Relaxed point defects in Cd2SnSiAs4 (I-4)

Each is one defect in a periodic cell, named by the atoms that it adds and removes. Nearby atoms may have rearranged, and its site needn't be the most stable one. Unless it was free, the lattice is the bulk crystal's, which may come from another functional.

Sc in place of one Cd atom (As24Cd11ScSi6Sn6, charge -2, atomic moments summing to 0.6 μB), relaxed in HSE06:
48
Lattice="3.0002 -9.0007 -5.7235 3.0002 9.0007 -5.7235 9.0007 -3.0002 5.7235" pbc="T T T"
Cd 5.989 0.132 -11.227
Cd 6.059 -3.185 -8.629
Si 8.849 0.034 -8.496
Sc 5.834 3.098 -7.882
As 4.401 -4.677 -7.204
As 7.63 -1.529 -7.236
As 4.182 1.158 -7.145
Sn 6.007 -0.112 -5.786
Cd 8.972 -3.222 -5.705
Sn 5.714 -6.434 -5.646
Cd 3.037 -3.074 -5.646
Sn 12.088 0.045 -5.594
As 7.513 1.59 -4.491
As 4.794 4.318 -4.374
As 7.162 -4.523 -4.325
As 10.672 -1.762 -4.252
As 13.367 -4.499 -4.185
As 4.639 -1.596 -4.144
As 4.194 -7.52 -3.562
Si 6.193 2.911 -3.068
Cd 8.892 -5.986 -2.983
Cd 9.078 -0.021 -3.018
Si 11.919 -3.189 -2.862
Si 6.087 -2.988 -2.931
Cd 3.117 0.133 -2.752
As 7.456 4.369 -1.666
As 7.474 -7.759 -1.596
As 7.448 -1.587 -1.586
As 10.641 1.664 -1.599
As 4.74 1.864 -1.611
As 10.667 -10.319 -1.472
As 10.537 -4.516 -1.486
As 4.77 -4.221 -1.45
As 1.399 -1.464 -1.42
Cd 5.964 0.071 -0.166
Cd 6.259 -5.984 -0.146
Sn 8.991 2.978 -0.071
Sn 9.029 -2.969 -0.023
Sn 3.076 -2.869 -0.012
Cd 11.906 0.002 0.003
As 4.316 -1.197 1.533
As 7.6 1.385 1.463
As 7.678 -4.553 1.566
As 10.353 -1.364 1.581
As 10.526 -7.387 1.84
Si 9.085 -5.889 2.929
Cd 6.01 -2.836 2.864
Si 8.98 0.068 2.871

Cr in place of one Cd atom (As24Cd11CrSi6Sn6, charge +4, atomic moments summing to 3.2 μB), relaxed in r2SCAN+rVV10:
48
Lattice="3.0002 -9.0007 -5.7235 3.0002 9.0007 -5.7235 9.0007 -3.0002 5.7235" pbc="T T T"
Cd 6.029 -2.962 -8.63
Si 8.969 -0.089 -8.576
As 4.394 -4.587 -7.29
As 4.39 1.406 -7.251
As 7.584 -1.397 -7.196
Sn 5.967 -6.004 -5.761
Cd 8.984 -3.06 -5.709
Sn 5.97 0.007 -5.689
Sn 11.956 0.018 -5.688
Cd 3.015 3.02 -5.71
Sn 6.042 5.986 -5.665
As 4.554 -7.764 -4.326
As 13.478 -4.262 -4.323
As 7.311 -4.406 -4.173
As 4.574 -1.608 -4.18
As 10.595 -1.629 -4.203
As 7.364 1.644 -4.211
As 4.647 4.371 -4.183
Cd 2.981 -6.049 -2.944
Cd 9.005 -6.022 -2.91
Si 12.047 -2.949 -2.892
Cd 8.962 -0.011 -2.88
Si 5.961 -3.001 -2.848
Cd 2.958 0.002 -2.811
Si 6.011 2.994 -2.823
Si 11.968 3.027 -2.841
Cd 9.064 5.967 -2.808
As 7.358 -7.633 -1.595
As 4.559 -4.401 -1.58
As 10.644 -4.371 -1.624
As 10.609 1.6 -1.562
As 7.364 -1.63 -1.537
As 4.614 1.62 -1.516
As 7.406 4.362 -1.497
As 10.718 -10.408 -1.392
As 1.304 -1.586 -1.392
Cd 5.989 -6.002 -0.036
Cd 11.993 -5.99 -0.029
Sn 9.024 -3.003 -0.036
Cd 6.001 0.002 0.009
Sn 9.044 2.981 -0.008
As 10.365 -7.335 1.519
As 7.631 -4.614 1.475
As 10.391 -1.387 1.5
As 7.677 1.352 1.548
As 4.428 -1.396 1.572
Si 9.052 -0.033 2.884
Cr 9 -3.002 5.68

Cr in place of one Cd atom (As24Cd11CrSi6Sn6, charge +2, atomic moments summing to 2.1 μB), relaxed in r2SCAN+rVV10:
48
Lattice="3.0002 -9.0007 -5.7235 3.0002 9.0007 -5.7235 9.0007 -3.0002 5.7235" pbc="T T T"
Cd 6.033 -2.935 -8.617
Si 8.971 -0.066 -8.578
Cd 5.982 2.941 -8.634
As 4.389 -4.588 -7.302
As 7.602 -1.381 -7.189
As 4.394 1.389 -7.225
Sn 5.975 -5.997 -5.789
Cd 8.967 -3.075 -5.694
Sn 5.969 0 -5.684
Sn 11.932 0.011 -5.684
Cd 3.024 3.03 -5.702
Cd 8.986 2.987 -5.745
Sn 6.04 5.987 -5.68
As 4.556 -7.752 -4.344
As 13.463 -4.246 -4.33
As 7.306 -4.435 -4.175
As 4.581 -1.627 -4.168
As 10.594 -1.642 -4.188
As 7.365 1.624 -4.198
As 4.641 4.398 -4.168
Cd 9.02 -6 -2.882
Si 5.965 -3.014 -2.864
Si 12.028 -2.949 -2.862
Cd 8.946 -0.012 -2.859
Si 6.01 2.992 -2.853
Si 11.963 3.017 -2.865
Cd 2.961 0.002 -2.828
Cd 9.056 5.979 -2.819
As 7.371 -7.63 -1.584
As 4.576 -4.402 -1.568
As 10.663 -4.384 -1.578
As 10.629 1.595 -1.557
As 7.36 -1.658 -1.521
As 4.618 1.617 -1.531
As 7.395 4.369 -1.514
As 10.717 -10.387 -1.41
As 1.292 -1.591 -1.399
Sn 9.029 -3.01 -0.05
Cd 11.991 -6.013 -0.008
Cd 6.028 0.021 -0.003
Sn 9.05 2.984 -0.04
As 10.364 -7.372 1.533
As 7.635 -4.609 1.484
As 10.39 -1.402 1.498
As 7.67 1.391 1.53
As 4.418 -1.377 1.554
Si 9.05 -0.015 2.839
Cr 8.99 -2.994 5.665

Cr in place of one Cd atom (As24Cd11CrSi6Sn6, atomic moments summing to 3.3 μB), relaxed in r2SCAN+rVV10:
48
Lattice="3.0002 -9.0007 -5.7235 3.0002 9.0007 -5.7235 9.0007 -3.0002 5.7235" pbc="T T T"
Cd 5.994 -3.007 -8.595
Si 9.029 -0.045 -8.563
As 4.434 1.395 -7.423
As 4.385 -4.634 -7.228
As 7.625 -1.401 -7.249
Sn 5.997 0.03 -5.801
Cd 3.055 2.961 -5.797
Sn 5.982 -6.011 -5.682
Cd 9.017 -3.033 -5.741
Sn 12.041 0.001 -5.666
Cd 3.029 -8.933 -5.635
Cd 2.981 -3.065 -5.65
As 7.389 -4.385 -4.197
As 13.357 -4.402 -4.216
As 4.638 -1.581 -4.236
As 10.628 -1.647 -4.203
As 7.348 1.623 -4.217
As 4.62 4.377 -4.222
As 4.627 -7.566 -4.024
Cr 3.01 -5.99 -2.87
Si 6.024 -2.968 -2.914
Si 11.982 -3.047 -2.878
Cd 2.997 0 -2.863
Cd 9.002 0.005 -2.894
Si 5.975 2.992 -2.877
Cd 8.98 -6.014 -2.821
Si 11.964 3.036 -2.841
As 4.567 -4.372 -1.694
As 7.389 4.353 -1.553
As 10.642 -10.366 -1.511
As 7.38 -7.658 -1.471
As 10.632 -4.403 -1.489
As 1.35 -1.587 -1.497
As 7.389 -1.625 -1.533
As 4.602 1.63 -1.508
As 10.609 1.627 -1.528
Cd 5.926 -5.96 -0.058
Sn 2.991 -3.02 -0.057
Sn 9.01 -2.995 -0.014
Cd 6.015 0.006 0.004
Sn 8.984 2.979 -0.011
As 7.614 -4.615 1.485
As 4.37 -1.404 1.496
As 10.389 -1.372 1.501
As 7.627 1.384 1.552
As 10.396 -7.42 1.702
Cd 6.016 -2.988 2.862
Si 9.018 -0.002 2.857

Cr in place of one Cd atom (As24Cd11CrSi6Sn6, charge -2, atomic moments summing to 3.3 μB), relaxed in r2SCAN+rVV10:
48
Lattice="3.0002 -9.0007 -5.7235 3.0002 9.0007 -5.7235 9.0007 -3.0002 5.7235" pbc="T T T"
Cd 6.075 0.042 -11.321
Cd 6.013 -3.038 -8.569
Si 8.955 -0.025 -8.545
Cr 5.906 3.031 -8.439
As 4.366 1.398 -7.322
As 4.382 -4.634 -7.218
As 7.631 -1.432 -7.204
Sn 5.989 0.024 -5.792
Sn 5.832 -6.264 -5.68
Cd 2.988 -3.052 -5.665
Cd 8.963 -3.116 -5.69
Cd 3.021 2.993 -5.73
As 7.48 1.633 -4.355
As 7.244 -4.47 -4.26
As 13.354 -4.411 -4.195
As 10.632 -1.663 -4.228
As 4.641 -1.592 -4.215
As 4.68 4.379 -4.22
As 4.393 -7.585 -3.78
Si 6.111 2.96 -2.976
Cd 8.973 -5.955 -2.914
Si 6.002 -3.008 -2.911
Si 11.981 -3.033 -2.859
Cd 9.016 0.004 -2.922
Cd 3.058 0.044 -2.821
As 7.457 -7.687 -1.563
As 4.574 -4.392 -1.644
As 7.387 -1.629 -1.56
As 4.702 1.725 -1.601
As 7.414 4.378 -1.579
As 10.679 -10.365 -1.485
As 10.608 -4.397 -1.502
As 1.391 -1.587 -1.494
As 10.627 1.642 -1.543
Cd 6.073 -5.954 -0.17
Cd 5.977 0.029 -0.083
Sn 9.058 -8.987 0.045
Sn 3.046 -3.013 -0.038
Sn 9.005 -2.971 -0.01
Sn 8.991 2.991 -0.027
As 7.61 -4.586 1.507
As 10.368 -1.357 1.544
As 4.346 -1.327 1.5
As 7.603 1.382 1.5
As 10.416 -7.419 1.673
Si 8.999 -5.952 2.857
Cd 6.01 -2.914 2.868
Si 8.998 0.045 2.867

Cr in place of one Cd atom (As24Cd11CrSi6Sn6, charge +1, atomic moments summing to 2.7 μB), relaxed in r2SCAN+rVV10:
48
Lattice="3.0002 -9.0007 -5.7235 3.0002 9.0007 -5.7235 9.0007 -3.0002 5.7235" pbc="T T T"
Cd 5.993 -3 -8.598
Si 8.991 -0.01 -8.526
Cr 5.993 3.001 -8.515
As 4.451 1.379 -7.424
As 4.385 -4.627 -7.251
As 7.609 -1.395 -7.235
Cd 3.064 2.973 -5.785
Cd 8.921 3.022 -5.771
Cd 3.003 -8.923 -5.669
Sn 5.976 -5.988 -5.695
Cd 2.997 -3.05 -5.684
Cd 9.024 -3.033 -5.742
Sn 6.012 0.026 -5.747
Sn 12.043 -0.024 -5.684
Sn 5.975 5.992 -5.742
As 7.391 -4.382 -4.203
As 13.373 -4.395 -4.225
As 4.626 -1.588 -4.225
As 10.622 -1.64 -4.204
As 7.353 1.631 -4.186
As 4.621 4.372 -4.205
As 4.574 -7.525 -4.05
Si 11.981 -3.051 -2.891
Si 6.027 -2.975 -2.911
Cd 2.995 0.004 -2.862
Cd 8.991 -0.014 -2.875
Cd 8.995 -6.01 -2.847
Si 5.97 2.995 -2.848
Si 11.997 3 -2.818
As 4.542 -4.371 -1.696
As 10.633 -10.373 -1.562
As 7.4 4.365 -1.558
As 7.393 -7.634 -1.477
As 10.63 -4.399 -1.504
As 1.361 -1.59 -1.494
As 7.375 -1.636 -1.515
As 4.593 1.625 -1.497
As 10.61 1.609 -1.531
Sn 9.016 -3.002 -0.01
Cd 6.009 0.011 0.01
Sn 8.994 2.988 -0.014
As 7.649 -4.657 1.473
As 4.342 -1.362 1.508
As 10.401 -1.378 1.49
As 7.637 1.387 1.533
As 10.451 -7.458 1.66
Cd 6.015 -3.006 2.824
Si 9.025 0.002 2.837

Cr in place of one Cd atom (As24Cd11CrSi6Sn6, charge -4, atomic moments summing to 3.2 μB), loosely relaxed in r2SCAN+rVV10:
48
Lattice="3.0002 -9.0007 -5.7235 3.0002 9.0007 -5.7235 9.0007 -3.0002 5.7235" pbc="T T T"
Si 8.766 0.041 -8.686
Cd 6.044 -3.189 -8.529
Cr 5.859 3.087 -8.063
As 7.634 -1.476 -7.262
As 4.278 1.3 -7.218
As 4.361 -4.697 -7.141
Sn 6.035 -0.023 -5.795
Cd 9.019 -3.138 -5.742
Sn 5.725 -6.458 -5.6
Cd 2.987 -3.056 -5.594
Cd 14.914 -2.907 -5.58
As 7.626 1.621 -4.498
As 7.169 -4.448 -4.39
As 10.72 -1.723 -4.265
As 4.758 4.326 -4.278
As 13.368 -4.522 -4.151
As 4.64 -1.543 -4.172
As 4.096 -7.513 -3.706
Si 6.249 2.904 -3.087
Cd 8.864 -5.912 -3.001
Si 6.034 -2.992 -2.951
Cd 9.082 -0.047 -2.998
Si 11.963 -3.127 -2.842
Cd 3.113 0.138 -2.727
As 7.463 -7.844 -1.834
As 7.484 4.38 -1.663
As 4.708 -4.39 -1.602
As 7.408 -1.607 -1.575
As 10.649 1.653 -1.576
As 4.761 1.884 -1.628
As 10.56 -4.483 -1.486
As 10.566 -10.288 -1.444
As 1.39 -1.484 -1.422
Cd 6.333 -6.045 -0.325
Cd 5.921 0.063 -0.151
Sn 3.052 -3.027 -0.107
Sn 9.02 -2.966 -0.003
Cd 11.965 0.006 0.02
Sn 8.983 2.957 -0.049
Sn 9.043 -8.743 0.171
As 4.243 -1.279 1.415
As 7.633 -4.59 1.51
As 7.572 1.375 1.489
As 10.347 -1.347 1.595
As 10.624 -7.341 1.988
Cd 5.984 -2.808 2.809
Si 9.073 -5.88 2.913
Si 8.945 0.042 2.911

Cr in place of one Cd atom (As24Cd11CrSi6Sn6, charge -3, atomic moments summing to 3.8 μB), loosely relaxed in r2SCAN+rVV10:
48
Lattice="3.0002 -9.0007 -5.7235 3.0002 9.0007 -5.7235 9.0007 -3.0002 5.7235" pbc="T T T"
Cd 6.101 0.078 -11.236
Cd 6.053 -3.109 -8.561
Si 8.912 -0.027 -8.503
Cr 5.826 3.113 -8.279
As 4.312 1.356 -7.278
As 4.363 -4.612 -7.179
As 7.671 -1.516 -7.168
Sn 5.63 -6.525 -5.754
Sn 6.01 -0.016 -5.822
Cd 8.955 -3.262 -5.669
Cd 2.998 2.999 -5.704
Cd 2.977 -2.994 -5.649
Sn 12.045 0.024 -5.641
As 7.548 1.624 -4.461
As 7.11 -4.583 -4.357
As 4.747 4.356 -4.254
As 13.375 -4.45 -4.18
As 10.624 -1.718 -4.241
As 4.631 -1.545 -4.183
As 4.308 -7.574 -3.571
Cd 8.925 -5.936 -3.003
Si 6.007 -3.033 -2.968
Cd 9.014 -0.009 -2.959
Si 6.232 2.952 -3.037
Si 11.974 -3.074 -2.854
Cd 3.095 0.142 -2.727
As 7.504 -7.722 -1.599
As 4.594 -4.359 -1.628
As 7.374 -1.636 -1.598
As 10.639 1.631 -1.568
As 4.777 1.852 -1.613
As 7.499 4.408 -1.635
As 10.566 -4.429 -1.53
As 1.388 -1.543 -1.481
As 10.701 -10.326 -1.436
Cd 6.158 -5.941 -0.239
Cd 5.941 0.038 -0.153
Sn 3.058 -2.974 -0.047
Sn 9.023 -2.937 -0.022
Sn 9.01 2.982 -0.049
As 7.622 -4.554 1.494
As 4.333 -1.283 1.505
As 7.58 1.38 1.457
As 10.351 -1.326 1.59
As 10.428 -7.393 1.699
Si 9.006 -5.921 2.857
Cd 6.062 -2.831 2.853
Si 8.973 0.105 2.889

Cr in place of one Cd atom (As48Cd23CrSi12Sn12, charge -1, atomic moments summing to 3.8 μB), relaxed in r2SCAN+rVV10:
96
Lattice="-9.0007 -9.0007 -5.7235 9.0007 -9.0007 -5.7235 6.0004 -6.0004 11.447" pbc="T T T"
Cd 0.027 -17.96 -11.381
As 1.592 -16.567 -9.809
Cr -0.002 -15.011 -8.589
As 1.562 -13.42 -7.362
As 1.622 -19.362 -7.235
As -4.373 -13.361 -7.24
Sn -0.026 -17.968 -5.756
Cd -2.957 -15.033 -5.772
Cd 2.958 -14.966 -5.774
Sn 0.032 -12.034 -5.76
Sn -5.996 -11.998 -5.725
Sn 6 -12.005 -5.715
Cd -2.996 -9 -5.721
Cd 3.003 -9.003 -5.711
As 4.636 -19.62 -4.19
As 1.365 -16.376 -4.213
As -1.362 -13.623 -4.216
As 4.623 -13.636 -4.21
As -4.634 -10.381 -4.196
As 1.357 -10.389 -4.201
As 7.356 -10.378 -4.195
As -1.363 -7.611 -4.193
As 4.641 -7.615 -4.202
Cd 2.99 -17.992 -2.865
Si 0 -15.001 -2.871
Si 5.991 -15.007 -2.855
Cd -2.989 -12.006 -2.878
Cd 3.002 -12.002 -2.87
Cd 9 -11.986 -2.856
Si -6.003 -9.001 -2.858
Si 0.006 -8.999 -2.861
Cd -3.016 -5.998 -2.86
Cd 3.014 -5.998 -2.857
Si 5.999 -8.992 -2.846
As 7.437 -7.588 -1.629
As 4.627 -22.366 -1.5
As -1.378 -16.37 -1.529
As 4.628 -16.386 -1.508
As 1.382 -13.636 -1.531
As 7.381 -13.637 -1.53
As -1.375 -10.37 -1.528
As 4.621 -10.376 -1.521
As -4.62 -7.64 -1.514
As 1.386 -7.634 -1.522
As -1.381 -4.369 -1.524
Sn 3.033 -20.971 0.039
Cd 0.009 -18.006 -0.003
Sn -2.993 -15.001 0.001
Sn 2.998 -15.006 -0.004
Sn 9.004 -15.001 0.001
Cd 0.004 -12.006 0.004
Cd 6.009 -12.003 0.012
Cd 12.001 -12.002 0.006
Sn -2.997 -9.007 0.002
Sn 3.003 -9.008 0.002
Cd 0 -6.003 0.007
Cd 5.968 -18.045 0.061
As 1.629 -16.614 1.53
As 7.641 -16.622 1.522
As -1.635 -13.379 1.536
As 4.363 -13.385 1.527
As 10.369 -13.383 1.535
As 1.633 -10.618 1.535
As 7.646 -10.613 1.52
As -1.634 -7.388 1.536
As 4.376 -7.373 1.508
As 1.635 -4.612 1.53
As 4.41 -19.437 1.641
Cd 6.002 -9.001 2.849
Si 3.006 -17.996 2.862
Si 8.999 -18.007 2.872
Cd -0.002 -15 2.88
Cd 6.001 -15.01 2.866
Cd 12.004 -14.992 2.889
Si -3.001 -11.998 2.881
Si 3 -12.004 2.871
Si 9.002 -11.993 2.868
Cd -0.005 -9.008 2.886
Si 3.008 -5.999 2.857
As 4.385 -16.639 4.209
As 10.382 -16.639 4.205
As 1.617 -13.36 4.212
As 7.624 -13.369 4.2
As -1.624 -10.635 4.221
As 4.386 -10.632 4.197
As 10.394 -10.64 4.201
As 1.631 -7.365 4.199
As 4.388 -4.632 4.195
Sn 6.009 -11.996 5.726
Cd 3.001 -9.006 5.734
Sn -0.034 -12.032 5.762
As 1.355 -10.382 7.242
As 7.369 -10.373 7.259
As 4.634 -7.611 7.257
Si 6.002 -8.99 8.6
As 7.368 -7.618 9.948

Cr in place of one Cd atom (As24Cd11CrSi6Sn6, charge +2, atomic moments summing to 2.2 μB), loosely relaxed in HSE06:
48
Lattice="3.0002 -9.0007 -5.7235 3.0002 9.0007 -5.7235 9.0007 -3.0002 5.7235" pbc="T T T"
Cd 5.991 -3.002 -8.58
Si 9.039 -0.036 -8.504
As 4.465 1.416 -7.386
As 4.367 -4.639 -7.255
As 7.603 -1.382 -7.224
Cd 3.047 3.003 -5.751
Cd 3.016 -8.921 -5.673
Sn 5.98 -5.993 -5.719
Cd 9.029 -3.027 -5.733
Sn 6.016 0.036 -5.727
Cd 8.931 2.993 -5.748
Sn 5.972 5.975 -5.728
As 7.357 -4.383 -4.218
As 13.394 -4.385 -4.219
As 4.615 -1.589 -4.234
As 10.644 -1.615 -4.214
As 7.352 1.624 -4.162
As 4.633 4.374 -4.177
As 4.634 -7.561 -4.045
Cr 2.983 -6.022 -2.928
Cd 9.013 -5.989 -2.874
Si 5.984 -2.998 -2.924
Si 12.009 -3.017 -2.906
Cd 2.982 0.003 -2.868
Cd 8.982 -0.034 -2.851
Si 5.976 2.993 -2.825
Si 11.976 3.023 -2.794
As 4.503 -4.426 -1.687
As 10.623 -10.38 -1.558
As 7.418 -7.616 -1.493
As 10.645 -4.359 -1.525
As 7.34 -1.671 -1.515
As 1.378 -1.599 -1.488
As 4.586 1.617 -1.503
As 10.602 1.614 -1.522
As 7.403 4.364 -1.539
Sn 9.05 -9.009 0.027
Cd 11.988 -6.033 0.016
Sn 9.005 -3.003 -0.018
Cd 6.017 0.014 0.005
Sn 9.007 2.999 -0.001
As 7.651 -4.653 1.474
As 4.353 -1.376 1.498
As 10.386 -1.383 1.482
As 7.651 1.393 1.531
As 10.411 -7.418 1.658
Cd 6.007 -3.021 2.823
Si 9.017 -0.016 2.836

Cr in place of one Cd atom (As24Cd11CrSi6Sn6, charge +1, atomic moments summing to 2.8 μB), relaxed in HSE06:
48
Lattice="3.0002 -9.0007 -5.7235 3.0002 9.0007 -5.7235 9.0007 -3.0002 5.7235" pbc="T T T"
Cd 5.992 -3.003 -8.601
Si 9 -0.015 -8.523
Cr 5.999 3.008 -8.5
As 4.442 1.358 -7.424
As 4.385 -4.634 -7.253
As 7.606 -1.389 -7.238
Sn 6.005 0.022 -5.753
Cd 3.061 2.97 -5.784
Cd 8.925 3.024 -5.768
Cd 3.006 -8.93 -5.667
Sn 5.97 -5.989 -5.694
Cd 2.999 -3.049 -5.682
Cd 9.021 -3.031 -5.74
Sn 12.045 -0.021 -5.686
Sn 5.98 5.995 -5.741
As 7.38 -4.386 -4.203
As 13.365 -4.398 -4.227
As 4.635 -1.588 -4.222
As 10.632 -1.635 -4.207
As 7.344 1.627 -4.197
As 4.632 4.374 -4.211
As 4.594 -7.54 -4.051
Si 11.974 -3.057 -2.895
Si 6.035 -2.967 -2.908
Cd 2.996 0.008 -2.864
Cd 8.994 -0.009 -2.88
Si 5.97 2.991 -2.852
Cd 8.997 -6.011 -2.848
Si 11.99 3.005 -2.811
As 4.554 -4.344 -1.689
As 10.628 -10.373 -1.555
As 7.395 4.357 -1.559
As 7.396 -7.636 -1.477
As 10.625 -4.396 -1.5
As 1.37 -1.598 -1.497
As 7.384 -1.63 -1.518
As 4.588 1.633 -1.495
As 10.608 1.612 -1.527
Sn 9.013 -3 -0.014
Cd 6.01 0.013 0.01
Sn 8.991 2.989 -0.018
As 7.656 -4.653 1.474
As 4.34 -1.368 1.507
As 10.39 -1.379 1.489
As 7.647 1.388 1.533
As 10.427 -7.445 1.658
Cd 6.013 -3.009 2.829
Si 9.02 -0.003 2.841

Cr in place of one Cd atom (As24Cd11CrSi6Sn6, atomic moments summing to 3.3 μB), relaxed in HSE06:
48
Lattice="3.0002 -9.0007 -5.7235 3.0002 9.0007 -5.7235 9.0007 -3.0002 5.7235" pbc="T T T"
Cd 5.994 -3.013 -8.596
Si 9.035 -0.046 -8.559
As 4.416 1.365 -7.41
As 4.381 -4.64 -7.228
As 7.622 -1.395 -7.25
Sn 5.997 0.028 -5.8
Cd 3.054 2.961 -5.793
Sn 5.983 -6.012 -5.691
Cd 9.014 -3.03 -5.736
Sn 12.04 0.006 -5.672
Cd 3.034 -8.939 -5.631
Cd 2.982 -3.06 -5.647
As 7.376 -4.387 -4.196
As 13.351 -4.405 -4.216
As 4.652 -1.581 -4.233
As 10.637 -1.637 -4.207
As 7.343 1.623 -4.224
As 4.637 4.382 -4.227
As 4.653 -7.572 -4.035
Cr 2.997 -6.002 -2.869
Si 11.972 -3.053 -2.884
Si 6.027 -2.964 -2.904
Cd 2.997 0.001 -2.866
Cd 9.004 0.012 -2.896
Si 5.977 2.99 -2.878
Cd 8.985 -6.01 -2.822
Si 11.963 3.038 -2.835
As 4.569 -4.362 -1.693
As 7.385 4.349 -1.552
As 10.638 -10.366 -1.503
As 7.384 -7.656 -1.474
As 10.628 -4.397 -1.483
As 1.356 -1.591 -1.5
As 7.395 -1.617 -1.535
As 4.602 1.633 -1.509
As 10.608 1.631 -1.523
Cd 5.931 -5.955 -0.059
Sn 2.997 -3.018 -0.065
Sn 9.005 -2.992 -0.018
Cd 6.013 0.007 0.008
Sn 8.982 2.982 -0.014
As 7.625 -4.612 1.489
As 4.363 -1.411 1.498
As 10.379 -1.374 1.5
As 7.638 1.387 1.553
As 10.373 -7.413 1.69
Cd 6.017 -2.992 2.866
Si 9.014 -0.008 2.862

Cr in place of one Cd atom (As24Cd11CrSi6Sn6, charge -1, atomic moments summing to 3.8 μB), relaxed in HSE06:
48
Lattice="3.0002 -9.0007 -5.7235 3.0002 9.0007 -5.7235 9.0007 -3.0002 5.7235" pbc="T T T"
Cd 6.002 -3.006 -8.589
Cr 5.983 2.998 -8.597
As 4.425 1.391 -7.353
As 7.618 -1.367 -7.251
As 4.386 -4.64 -7.235
Sn 5.973 0.022 -5.775
Cd 3.043 2.967 -5.772
Cd 3.037 -8.964 -5.652
Sn 5.978 -6.037 -5.704
Cd 2.983 -3.045 -5.661
Cd 9.002 -3.009 -5.729
As 7.358 -4.39 -4.209
As 13.346 -4.393 -4.202
As 4.656 -1.606 -4.207
As 10.654 -1.628 -4.21
As 7.36 1.615 -4.229
As 4.644 4.385 -4.216
As 4.609 -7.557 -4.087
Si 6 -9.011 -2.876
Si 5.998 -3.008 -2.87
Si 11.992 -3.018 -2.852
Cd 2.996 -0.012 -2.858
Cd 9.01 0.004 -2.892
Si 5.998 2.988 -2.887
Cd 8.978 -5.999 -2.839
As 4.564 -4.406 -1.634
As 10.635 -10.362 -1.501
As 7.382 -7.662 -1.507
As 10.622 -4.387 -1.501
As 1.366 -1.626 -1.498
As 7.392 -1.636 -1.539
As 4.619 1.637 -1.529
As 10.616 1.638 -1.527
As 7.382 4.355 -1.54
Cd 5.972 -5.963 -0.053
Sn 9.037 -8.97 0.03
Sn 3.028 -3.03 -0.049
Sn 9.003 -2.998 -0.01
Cd 6.009 -0.004 -0.003
Sn 8.993 2.99 -0.011
As 7.626 -4.605 1.514
As 4.354 -1.393 1.508
As 10.369 -1.375 1.514
As 7.635 1.387 1.54
As 10.39 -7.419 1.633
Si 8.991 -5.986 2.856
Cd 6.007 -2.975 2.87
Si 9.006 -0.003 2.865

Cr in place of one Cd atom (As24Cd11CrSi6Sn6, charge +4, atomic moments summing to 3.3 μB), relaxed in HSE06:
48
Lattice="3.0002 -9.0007 -5.7235 3.0002 9.0007 -5.7235 9.0007 -3.0002 5.7235" pbc="T T T"
Cd 6.014 -2.991 -8.582
Si 9.053 -0.025 -8.51
As 4.388 -4.617 -7.258
As 4.49 1.442 -7.347
As 7.615 -1.364 -7.236
Cd 8.932 2.977 -5.755
Cd 3.027 -8.919 -5.681
Sn 5.994 -5.974 -5.692
Cd 9.022 -3.02 -5.732
Sn 6.027 0.033 -5.703
Sn 12.036 0 -5.677
Cd 3.045 3.012 -5.747
Sn 5.977 5.973 -5.736
As 7.382 -4.371 -4.209
As 13.392 -4.356 -4.22
As 4.625 -1.617 -4.236
As 10.662 -1.648 -4.216
As 7.372 1.628 -4.155
As 4.63 4.381 -4.186
As 4.655 -7.573 -4.072
Cr 2.967 -6.031 -3.004
Cd 9.035 -5.988 -2.861
Si 5.964 -3.042 -2.906
Si 12.037 -2.997 -2.857
Cd 8.961 -0.08 -2.866
Cd 2.99 -0.027 -2.884
Si 5.991 2.997 -2.826
Si 11.957 3.016 -2.812
As 4.476 -4.467 -1.677
As 10.606 -10.37 -1.546
As 7.432 -7.613 -1.502
As 10.651 -4.341 -1.508
As 7.318 -1.691 -1.521
As 1.354 -1.605 -1.508
As 4.561 1.635 -1.534
As 10.576 1.605 -1.545
As 7.412 4.366 -1.54
Cd 11.979 -6.037 0.014
Sn 8.995 -3.005 0.011
Cd 6.009 0.01 -0.011
Sn 9.014 2.99 0.022
As 7.613 -4.654 1.478
As 4.359 -1.373 1.486
As 10.377 -1.357 1.495
As 7.643 1.378 1.518
As 10.39 -7.399 1.642
Cd 6.009 -3.003 2.821
Si 9.014 -0.003 2.877

Cr in place of one Cd atom (As24Cd11CrSi6Sn6, charge -2, atomic moments summing to 3.3 μB), relaxed in HSE06:
48
Lattice="3.0002 -9.0007 -5.7235 3.0002 9.0007 -5.7235 9.0007 -3.0002 5.7235" pbc="T T T"
Cd 6.075 0.038 -11.317
Cd 6.017 -3.047 -8.565
Si 8.957 -0.032 -8.546
Cr 5.891 3.042 -8.445
As 4.361 1.372 -7.311
As 4.381 -4.647 -7.218
As 7.631 -1.432 -7.202
Sn 5.992 0.021 -5.795
Sn 5.831 -6.263 -5.671
Cd 8.965 -3.119 -5.685
Cd 2.992 -3.046 -5.671
Cd 3.025 2.991 -5.727
As 7.472 1.63 -4.36
As 7.236 -4.469 -4.253
As 13.351 -4.417 -4.19
As 10.645 -1.662 -4.225
As 4.657 -1.592 -4.216
As 4.699 4.382 -4.225
As 4.41 -7.595 -3.782
Si 6.112 2.956 -2.977
Cd 8.964 -5.963 -2.914
Si 6.01 -3.002 -2.9
Si 11.978 -3.041 -2.855
Cd 9.019 0.007 -2.925
Cd 3.065 0.049 -2.825
As 7.451 -7.696 -1.558
As 4.58 -4.373 -1.637
As 7.394 -1.619 -1.559
As 4.697 1.735 -1.597
As 7.416 4.372 -1.582
As 10.673 -10.359 -1.479
As 10.597 -4.397 -1.505
As 1.394 -1.587 -1.502
As 10.627 1.644 -1.537
Cd 6.071 -5.952 -0.168
Cd 5.974 0.035 -0.081
Sn 9.053 -8.987 0.043
Sn 3.043 -3.008 -0.049
Sn 9.005 -2.97 -0.016
Sn 8.995 2.996 -0.03
As 7.621 -4.581 1.505
As 10.359 -1.357 1.542
As 4.34 -1.338 1.498
As 7.613 1.388 1.496
As 10.387 -7.4 1.649
Si 8.994 -5.949 2.861
Cd 6.014 -2.916 2.869
Si 8.992 0.043 2.867
